Relaxed surfaces of AlSbCdTe (Pmn21)

Miller indices refer to the conventional cell with roughly a = 4.4 Å, b = 9.0 Å, c = 6.3 Å. A slab's termination, or an adsorbate's site, needn't be the most stable one. Unless it was free, the lattice is the bulk crystal's, which may come from another functional.

A (100) slab with H added as an adsorbate (4 Al, 4 Cd, 1 H, 4 Sb and 4 Te atoms, net moment 1 μB), relaxed in r2SCAN+rVV10 with the first 8 atoms held:
17
Lattice="6.3514 0 0 0 8.9701 0 0 0 21.0254" pbc="T T F"
Te 4.481 3.263 5.667
Sb 4.975 7.964 5.67
Al 3.532 1.002 6.533
Cd 3.482 5.806 6.526
Cd 6.15 3.176 7.952
Al 6.2 7.909 8.026
Te 1.253 5.635 8.224
Sb 1.541 1.01 8.252
Te 4.4 3.411 10.291
Sb 4.796 7.928 10.32
Al 3.164 1.046 10.391
Cd 2.88 5.922 10.578
Cd 0.216 3.474 12.048
Sb 1.43 1.019 12.416
Al 6.155 7.836 12.625
Te 1.433 5.758 12.987
H 2.383 1.167 13.817

A (100) slab with H added as an adsorbate (4 Al, 4 Cd, 1 H, 4 Sb and 4 Te atoms, net moment 1 μB), relaxed in r2SCAN+rVV10 with the first 8 atoms held:
17
Lattice="6.3514 0 0 0 8.9701 0 0 0 21.0254" pbc="T T F"
Te 4.481 3.263 5.667
Sb 4.975 7.964 5.67
Al 3.532 1.002 6.533
Cd 3.482 5.806 6.526
Cd 6.15 3.176 7.952
Al 6.2 7.909 8.026
Te 1.253 5.635 8.224
Sb 1.541 1.01 8.252
Te 4.388 3.389 10.282
Sb 4.805 7.919 10.302
Al 3.159 1.022 10.408
Cd 2.89 5.9 10.583
Cd 0.222 3.437 12.035
Sb 1.418 0.983 12.38
Al 6.175 7.801 12.604
Te 1.429 5.732 12.973
H 5.181 7.957 13.831

A (100) slab (4 Al, 4 Cd, 4 Sb and 4 Te atoms), relaxed in r2SCAN+rVV10 with the first 8 atoms held:
16
Lattice="6.3514 0 0 0 8.9701 0 0 0 21.0254" pbc="T T F"
Te 4.481 3.263 5.667
Sb 4.975 7.964 5.67
Al 3.532 1.002 6.533
Cd 3.482 5.806 6.526
Cd 6.15 3.176 7.952
Al 6.2 7.909 8.026
Te 1.253 5.635 8.224
Sb 1.541 1.01 8.252
Te 4.431 3.338 10.307
Sb 4.721 7.966 10.28
Al 3.021 1.068 10.503
Cd 2.976 5.797 10.571
Cd 0.292 3.173 12.025
Al 0.366 7.968 11.995
Sb 1.795 1.017 12.862
Te 1.316 5.711 12.866
